Relaxed structures from a DFT study of COOH adsorbed on Ru(0001) precovered with 1.9 (EtCp) per nm²

They can include metastable forms and reference structures, such as a clean host or a free molecule. Learned potentials proposed many of the starting structures, and made any amorphous part.

A slab (C22H28O2Ru100), relaxed in rev-vdW-DF2 with the first 50 atoms held:
152
Lattice="13.5531 0 0 -6.7765 11.7373 0 0 0 25" pbc="T T F"
Ru 0 1.565 6
Ru 2.711 1.565 6
Ru 5.421 1.565 6
Ru 8.132 1.565 6
Ru 10.842 1.565 6
Ru -1.355 3.912 6
Ru 1.355 3.912 6
Ru 4.066 3.912 6
Ru 6.777 3.912 6
Ru 9.487 3.912 6
Ru -2.711 6.26 6
Ru 0 6.26 6
Ru 2.711 6.26 6
Ru 5.421 6.26 6
Ru 8.132 6.26 6
Ru -4.066 8.607 6
Ru -1.355 8.607 6
Ru 1.355 8.607 6
Ru 4.066 8.607 6
Ru 6.776 8.607 6
Ru -5.421 10.955 6
Ru -2.711 10.955 6
Ru 0 10.955 6
Ru 2.711 10.955 6
Ru 5.421 10.955 6
Ru 1.355 0.782 8.138
Ru 4.066 0.782 8.138
Ru 6.777 0.782 8.138
Ru 9.487 0.782 8.138
Ru 12.198 0.782 8.138
Ru 0 3.13 8.138
Ru 2.711 3.13 8.138
Ru 5.421 3.13 8.138
Ru 8.132 3.13 8.138
Ru 10.843 3.13 8.138
Ru -1.355 5.477 8.138
Ru 1.355 5.477 8.138
Ru 4.066 5.477 8.138
Ru 6.777 5.477 8.138
Ru 9.487 5.477 8.138
Ru -2.711 7.825 8.138
Ru 0 7.825 8.138
Ru 2.711 7.825 8.138
Ru 5.421 7.825 8.138
Ru 8.132 7.825 8.138
Ru -4.066 10.172 8.138
Ru -1.355 10.172 8.138
Ru 1.355 10.172 8.138
Ru 4.066 10.172 8.138
Ru 6.777 10.172 8.138
Ru 1.36 3.907 10.249
Ru -0.004 1.565 10.279
Ru 2.72 1.568 10.265
Ru 5.425 1.556 10.264
Ru 8.117 1.572 10.258
Ru 10.836 1.565 10.277
Ru -1.36 3.912 10.261
Ru 4.074 3.913 10.274
Ru 6.775 3.91 10.268
Ru 9.483 3.913 10.281
Ru -2.708 6.258 10.275
Ru -0.007 6.259 10.276
Ru 2.711 6.263 10.305
Ru 5.421 6.26 10.268
Ru 8.138 6.266 10.282
Ru -4.062 8.613 10.255
Ru -1.362 8.603 10.273
Ru 1.357 8.613 10.281
Ru 4.061 8.605 10.269
Ru 6.766 8.616 10.262
Ru -5.429 10.954 10.272
Ru -2.721 10.954 10.281
Ru 0.002 10.962 10.281
Ru 2.712 10.961 10.258
Ru 5.41 10.954 10.287
Ru 1.361 0.788 12.329
Ru 4.072 0.789 12.328
Ru 6.732 0.826 12.339
Ru 12.222 0.779 12.315
Ru 2.716 3.096 12.318
Ru 10.805 3.143 12.328
Ru 8.144 3.16 12.334
Ru 9.479 5.441 12.326
Ru 6.8 5.473 12.315
Ru -0.017 7.836 12.319
Ru 2.736 7.826 12.33
Ru 5.414 7.827 12.316
Ru 8.099 7.825 12.338
Ru -1.343 10.194 12.318
Ru 1.341 10.171 12.349
Ru 6.748 10.196 12.333
Ru 9.492 0.802 12.404
Ru 0.003 3.115 12.353
Ru 5.41 3.147 12.433
Ru -1.349 5.482 12.429
Ru 1.356 5.489 12.375
Ru 4.097 5.502 12.371
Ru -2.719 7.851 12.401
Ru -4.056 10.193 12.383
Ru 4.074 10.172 12.428
C 4.94 3.831 14.277
C 1.197 4.285 14.425
C -5.194 9.31 14.427
C 9.913 0.36 14.523
C -0.015 3.45 14.485
C -1.138 4.415 14.466
O 4.369 4.949 14.462
C 0.849 5.685 14.495
C -0.629 5.763 14.514
C -3.898 7.373 14.465
C 8.266 7.851 14.472
C -2.993 8.495 14.523
C -3.81 9.729 14.507
C 2.982 9.745 14.483
C 1.602 10.268 14.476
C 3.919 10.839 14.54
C 1.745 11.729 14.451
H 1.286 0.836 14.583
H 7.524 9.953 14.733
H 7.713 0.651 14.782
H 2.177 3.923 14.752
H -3.638 6.366 14.808
H -2.119 4.135 14.864
H 7.151 6.07 14.922
H 6.19 7.551 14.937
H 3.217 8.741 14.853
H 10.254 1.273 15.014
H 1.495 6.418 14.982
H -1.162 6.577 15.007
H -2.022 8.458 15.015
H 0.403 8.57 15.019
H -3.501 10.642 15.021
H 4.896 10.766 15.02
H 5.59 2.294 15.111
H -0.441 10.124 15.08
H 12.545 1.68 15.177
C 7.174 7.135 15.231
C 0.52 9.629 15.319
C -0.118 2.277 15.449
O 5.187 3.136 15.415
C 1.095 1.362 15.548
H 2.016 1.905 15.806
H 0.932 0.581 16.307
H -0.321 2.693 16.457
C 7.345 7.224 16.754
C 0.798 9.719 16.826
H 8.302 6.781 17.07
H 7.331 8.271 17.092
H 1.733 9.2 17.087
H 0.894 10.768 17.146
H 6.535 6.685 17.265
H -0.017 9.26 17.405

A slab (C22H28O2Ru100), relaxed in rev-vdW-DF2 with the first 50 atoms held:
152
Lattice="13.5531 0 0 -6.7765 11.7373 0 0 0 25" pbc="T T F"
Ru 0 1.565 6
Ru 2.711 1.565 6
Ru 5.421 1.565 6
Ru 8.132 1.565 6
Ru 10.842 1.565 6
Ru -1.355 3.912 6
Ru 1.355 3.912 6
Ru 4.066 3.912 6
Ru 6.777 3.912 6
Ru 9.487 3.912 6
Ru -2.711 6.26 6
Ru 0 6.26 6
Ru 2.711 6.26 6
Ru 5.421 6.26 6
Ru 8.132 6.26 6
Ru -4.066 8.607 6
Ru -1.355 8.607 6
Ru 1.355 8.607 6
Ru 4.066 8.607 6
Ru 6.776 8.607 6
Ru -5.421 10.955 6
Ru -2.711 10.955 6
Ru 0 10.955 6
Ru 2.711 10.955 6
Ru 5.421 10.955 6
Ru 1.355 0.782 8.138
Ru 4.066 0.782 8.138
Ru 6.777 0.782 8.138
Ru 9.487 0.782 8.138
Ru 12.198 0.782 8.138
Ru 0 3.13 8.138
Ru 2.711 3.13 8.138
Ru 5.421 3.13 8.138
Ru 8.132 3.13 8.138
Ru 10.843 3.13 8.138
Ru -1.355 5.477 8.138
Ru 1.355 5.477 8.138
Ru 4.066 5.477 8.138
Ru 6.777 5.477 8.138
Ru 9.487 5.477 8.138
Ru -2.711 7.825 8.138
Ru 0 7.825 8.138
Ru 2.711 7.825 8.138
Ru 5.421 7.825 8.138
Ru 8.132 7.825 8.138
Ru -4.066 10.172 8.138
Ru -1.355 10.172 8.138
Ru 1.355 10.172 8.138
Ru 4.066 10.172 8.138
Ru 6.777 10.172 8.138
Ru -0.003 1.565 10.279
Ru 2.72 1.569 10.265
Ru 5.425 1.556 10.263
Ru 8.119 1.572 10.258
Ru 10.837 1.566 10.276
Ru -1.361 3.912 10.258
Ru 1.358 3.907 10.252
Ru 4.074 3.914 10.274
Ru 6.775 3.91 10.268
Ru 9.483 3.912 10.281
Ru -2.708 6.259 10.275
Ru -0.007 6.258 10.277
Ru 2.711 6.262 10.307
Ru 5.421 6.26 10.268
Ru 8.138 6.266 10.282
Ru -4.062 8.613 10.255
Ru -1.361 8.603 10.273
Ru 1.357 8.61 10.28
Ru 4.061 8.604 10.269
Ru 6.767 8.616 10.263
Ru -5.429 10.954 10.272
Ru -2.721 10.954 10.281
Ru 0.004 10.962 10.282
Ru 2.712 10.961 10.258
Ru 5.409 10.954 10.288
Ru 1.361 0.79 12.329
Ru 4.074 0.789 12.328
Ru 6.735 0.828 12.337
Ru 12.222 0.781 12.315
Ru 2.716 3.099 12.317
Ru 10.805 3.143 12.329
Ru 8.145 3.159 12.334
Ru 9.479 5.441 12.327
Ru 6.801 5.473 12.314
Ru -0.016 7.835 12.319
Ru 2.737 7.826 12.332
Ru 5.417 7.827 12.316
Ru 8.1 7.826 12.338
Ru -1.343 10.196 12.318
Ru 1.341 10.173 12.348
Ru 6.75 10.198 12.332
Ru 9.492 0.802 12.412
Ru 0.002 3.115 12.352
Ru 5.411 3.147 12.432
Ru -1.347 5.483 12.422
Ru 1.359 5.489 12.386
Ru 4.1 5.502 12.372
Ru -2.717 7.852 12.399
Ru -4.056 10.194 12.385
Ru 4.075 10.173 12.418
C 4.954 3.833 14.277
C 1.224 4.339 14.441
C -1.116 4.373 14.449
C -5.182 9.332 14.428
C 8.552 0.028 14.465
C 9.956 0.338 14.531
C 0.044 3.454 14.482
O 4.388 4.953 14.464
C -0.665 5.743 14.509
C 0.816 5.72 14.505
C -3.909 7.378 14.462
C 8.261 7.873 14.471
C -2.99 8.488 14.521
C -3.792 9.732 14.509
C 2.932 9.733 14.469
C 1.576 10.308 14.475
C 3.914 10.789 14.534
H 1.349 0.831 14.571
H 7.545 9.984 14.738
H 7.773 0.715 14.809
H 2.213 4.018 14.781
H -2.09 4.052 14.834
H -3.663 6.367 14.801
H 3.131 8.716 14.824
H 7.139 6.103 14.945
H 6.181 7.585 14.929
H 10.34 1.237 15.014
H -1.232 6.525 15.013
H 1.427 6.487 14.985
H -2.02 8.439 15.014
H 0.342 8.639 15.024
H -3.471 10.642 15.02
H 4.884 10.671 15.022
H 5.599 2.292 15.107
H -0.478 10.205 15.058
H -0.923 1.684 15.206
C 7.163 7.172 15.236
C 0.473 9.699 15.313
O 5.203 3.136 15.414
C 1.189 1.377 15.531
C -0.029 2.286 15.454
H 2.117 1.926 15.747
H 1.054 0.61 16.31
H -0.211 2.707 16.465
C 7.327 7.29 16.758
C 0.737 9.802 16.822
H 8.283 6.853 17.086
H 7.313 8.343 17.077
H 1.661 9.273 17.098
H 0.845 10.853 17.131
H 6.515 6.761 17.276
H -0.091 9.362 17.398

A slab (C22H28O2Ru100), relaxed in rev-vdW-DF2 with the first 50 atoms held:
152
Lattice="13.5531 0 0 -6.7765 11.7373 0 0 0 25" pbc="T T F"
Ru 0 1.565 6
Ru 2.711 1.565 6
Ru 5.421 1.565 6
Ru 8.132 1.565 6
Ru 10.842 1.565 6
Ru -1.355 3.912 6
Ru 1.355 3.912 6
Ru 4.066 3.912 6
Ru 6.777 3.912 6
Ru 9.487 3.912 6
Ru -2.711 6.26 6
Ru 0 6.26 6
Ru 2.711 6.26 6
Ru 5.421 6.26 6
Ru 8.132 6.26 6
Ru -4.066 8.607 6
Ru -1.355 8.607 6
Ru 1.355 8.607 6
Ru 4.066 8.607 6
Ru 6.776 8.607 6
Ru -5.421 10.955 6
Ru -2.711 10.955 6
Ru 0 10.955 6
Ru 2.711 10.955 6
Ru 5.421 10.955 6
Ru 1.355 0.782 8.138
Ru 4.066 0.782 8.138
Ru 6.777 0.782 8.138
Ru 9.487 0.782 8.138
Ru 12.198 0.782 8.138
Ru 0 3.13 8.138
Ru 2.711 3.13 8.138
Ru 5.421 3.13 8.138
Ru 8.132 3.13 8.138
Ru 10.843 3.13 8.138
Ru -1.355 5.477 8.138
Ru 1.355 5.477 8.138
Ru 4.066 5.477 8.138
Ru 6.777 5.477 8.138
Ru 9.487 5.477 8.138
Ru -2.711 7.825 8.138
Ru 0 7.825 8.138
Ru 2.711 7.825 8.138
Ru 5.421 7.825 8.138
Ru 8.132 7.825 8.138
Ru -4.066 10.172 8.138
Ru -1.355 10.172 8.138
Ru 1.355 10.172 8.138
Ru 4.066 10.172 8.138
Ru 6.777 10.172 8.138
Ru -5.417 10.952 10.241
Ru 0.002 1.563 10.277
Ru 2.714 1.567 10.287
Ru 5.422 1.561 10.271
Ru 8.13 1.569 10.272
Ru 10.846 1.563 10.287
Ru -1.351 3.918 10.279
Ru 1.361 3.912 10.273
Ru 4.063 3.913 10.278
Ru 6.777 3.924 10.258
Ru 9.481 3.919 10.265
Ru -2.717 6.263 10.271
Ru 0.003 6.266 10.292
Ru 2.718 6.267 10.261
Ru 5.414 6.257 10.286
Ru 8.116 6.26 10.252
Ru -4.064 8.602 10.275
Ru -1.359 8.613 10.289
Ru 1.353 8.615 10.287
Ru 4.057 8.607 10.282
Ru 6.78 8.61 10.276
Ru -2.704 10.965 10.266
Ru 0.001 10.968 10.269
Ru 2.707 10.955 10.257
Ru 5.419 10.957 10.251
Ru 4.071 0.779 12.326
Ru -0.009 3.124 12.32
Ru 2.739 3.11 12.324
Ru 5.407 3.138 12.324
Ru 10.863 3.123 12.299
Ru 1.349 5.47 12.333
Ru 6.805 5.505 12.331
Ru 5.456 7.825 12.316
Ru 8.129 7.809 12.328
Ru -2.733 7.872 12.33
Ru -0.03 7.871 12.345
Ru -4.028 10.16 12.33
Ru -1.38 10.182 12.326
Ru 1.371 10.183 12.315
Ru 4.051 10.173 12.314
Ru 6.783 10.168 12.347
Ru 1.378 0.795 12.386
Ru 6.761 0.781 12.424
Ru 9.473 0.79 12.413
Ru 12.206 0.784 12.419
Ru 8.124 3.147 12.361
Ru -1.368 5.467 12.353
Ru 4.077 5.491 12.406
Ru 9.515 5.511 12.416
Ru 2.738 7.84 12.409
C -3.209 5.588 14.262
H -0.319 7.929 14.347
C -5.593 11.378 14.434
C 8.774 0.337 14.521
C 0.858 1.047 14.494
C -0.618 1.153 14.506
C 9.309 1.673 14.476
C 8.185 2.631 14.468
H 5.239 3.184 14.458
C 2.906 4.996 14.466
O -1.964 5.425 14.458
C 1.551 5.545 14.478
C 3.859 6.076 14.533
C 6.732 10.566 14.472
C 5.623 11.55 14.468
C 7.301 0.444 14.572
C 6.954 1.833 14.575
C 1.682 6.996 14.554
C 3.079 7.336 14.564
H 4.293 0.815 14.776
H 3.124 3.973 14.786
H -4.635 10.971 14.774
H 10.284 1.945 14.884
H 0.708 5.018 14.929
H 4.646 11.291 14.883
H 1.5 1.785 14.978
H -1.128 1.998 14.975
H 8.267 3.56 15.041
H 4.84 5.985 15.002
C 0.59 7.901 15.036
H 2.519 11.217 14.95
H -0.106 11.397 14.991
H 8.71 5.992 15.067
H 3.447 8.241 15.052
H 5.778 8.748 15.112
H 0.964 8.936 15.075
C 5.704 2.435 15.163
H 7.54 8.703 15.156
O 9.62 5.807 15.389
C 6.669 9.348 15.373
C 4.643 1.446 15.62
H 3.767 1.969 16.033
H 6.018 3.072 16.014
H -0.497 6.503 16.318
H 5.035 0.773 16.398
C 0.006 7.475 16.392
H -0.736 8.213 16.73
C 6.642 9.715 16.864
H 0.806 7.411 17.146
H 5.764 10.333 17.106
H 7.541 10.284 17.145
H 6.604 8.811 17.49

A slab (C22H28O2Ru100), relaxed in rev-vdW-DF2 with the first 50 atoms held:
152
Lattice="13.5531 0 0 -6.7765 11.7373 0 0 0 25" pbc="T T F"
Ru 0 1.565 6
Ru 2.711 1.565 6
Ru 5.421 1.565 6
Ru 8.132 1.565 6
Ru 10.842 1.565 6
Ru -1.355 3.912 6
Ru 1.355 3.912 6
Ru 4.066 3.912 6
Ru 6.777 3.912 6
Ru 9.487 3.912 6
Ru -2.711 6.26 6
Ru 0 6.26 6
Ru 2.711 6.26 6
Ru 5.421 6.26 6
Ru 8.132 6.26 6
Ru -4.066 8.607 6
Ru -1.355 8.607 6
Ru 1.355 8.607 6
Ru 4.066 8.607 6
Ru 6.776 8.607 6
Ru -5.421 10.955 6
Ru -2.711 10.955 6
Ru 0 10.955 6
Ru 2.711 10.955 6
Ru 5.421 10.955 6
Ru 1.355 0.782 8.138
Ru 4.066 0.782 8.138
Ru 6.777 0.782 8.138
Ru 9.487 0.782 8.138
Ru 12.198 0.782 8.138
Ru 0 3.13 8.138
Ru 2.711 3.13 8.138
Ru 5.421 3.13 8.138
Ru 8.132 3.13 8.138
Ru 10.843 3.13 8.138
Ru -1.355 5.477 8.138
Ru 1.355 5.477 8.138
Ru 4.066 5.477 8.138
Ru 6.777 5.477 8.138
Ru 9.487 5.477 8.138
Ru -2.711 7.825 8.138
Ru 0 7.825 8.138
Ru 2.711 7.825 8.138
Ru 5.421 7.825 8.138
Ru 8.132 7.825 8.138
Ru -4.066 10.172 8.138
Ru -1.355 10.172 8.138
Ru 1.355 10.172 8.138
Ru 4.066 10.172 8.138
Ru 6.777 10.172 8.138
Ru -2.707 6.256 10.247
Ru -0.006 1.565 10.26
Ru 2.722 1.58 10.264
Ru 5.432 1.556 10.257
Ru 8.124 1.557 10.276
Ru 10.848 1.56 10.28
Ru -1.356 3.907 10.277
Ru 1.363 3.916 10.277
Ru 4.077 3.908 10.282
Ru 6.774 3.912 10.262
Ru 9.483 3.913 10.282
Ru 0.002 6.256 10.261
Ru 2.713 6.261 10.28
Ru 5.416 6.264 10.264
Ru 8.132 6.263 10.262
Ru -4.07 8.604 10.278
Ru -1.352 8.608 10.279
Ru 1.354 8.618 10.26
Ru 4.059 8.614 10.27
Ru 6.776 8.604 10.294
Ru -5.429 10.956 10.278
Ru -2.719 10.957 10.278
Ru 0.006 10.958 10.28
Ru 2.71 10.963 10.255
Ru 5.416 10.964 10.286
Ru 4.092 0.761 12.325
Ru 6.776 0.812 12.342
Ru 9.467 0.796 12.329
Ru 2.708 3.142 12.326
Ru 8.132 3.105 12.335
Ru 10.812 3.123 12.316
Ru -1.344 5.476 12.322
Ru 1.341 5.478 12.32
Ru 6.775 5.494 12.31
Ru 0.002 7.846 12.349
Ru 5.417 7.842 12.318
Ru 6.75 10.146 12.321
Ru -4.051 10.194 12.323
Ru -1.376 10.219 12.314
Ru 4.064 10.194 12.315
Ru 1.366 0.768 12.351
Ru -0.015 3.15 12.372
Ru 5.401 3.134 12.418
Ru 4.086 5.467 12.361
Ru 9.487 5.465 12.356
Ru -2.702 7.843 12.385
Ru 2.722 7.83 12.363
Ru 8.115 7.834 12.445
Ru 12.197 0.786 12.464
Ru 1.363 10.186 12.457
C 4.838 3.761 14.26
C 1.054 2.294 14.421
C -2.885 6.686 14.384
C 1.605 7.371 14.425
C 0.994 0.838 14.474
C -0.29 2.83 14.503
O 4.284 4.888 14.456
C 9.454 5.848 14.48
C 8.329 6.813 14.5
C -3.234 8.087 14.488
C -4.711 8.161 14.53
C 0.37 8.158 14.453
C 2.742 8.257 14.498
C 2.21 9.632 14.546
C 13.121 0.467 14.595
C 12.349 1.674 14.584
H 8.058 3.299 14.639
C 0.772 9.585 14.561
H 1.942 2.859 14.728
H -1.923 6.286 14.73
H 1.657 6.319 14.73
H 6.365 10.048 14.783
H 7.348 6.545 14.899
H 3.697 7.968 14.941
H -1.1 10.603 14.913
H 1.776 0.264 14.98
H 11.346 1.744 15.011
H -0.51 3.783 14.989
H -0.488 7.795 15.028
H -2.604 8.831 14.977
H 8.317 8.99 15.007
H 2.768 10.466 14.974
H 5.402 2.173 15.066
H 10.387 4.068 15.216
H 4.839 10.812 15.209
H 0.334 11.59 15.177
C -0.071 10.574 15.33
C 5.93 10.935 15.295
O 4.997 3.013 15.38
C 9.516 4.698 15.474
C 8.272 3.834 15.591
H 7.374 4.417 15.841
H 8.4 3.061 16.365
H 9.735 5.135 16.471
C -0.129 10.245 16.829
C 6.349 10.921 16.772
H -6.111 10.985 16.881
H -0.565 9.251 17.006
H 12.685 0.036 17.311
H 6.013 9.994 17.26
H 0.88 10.251 17.269
H -0.742 10.984 17.367
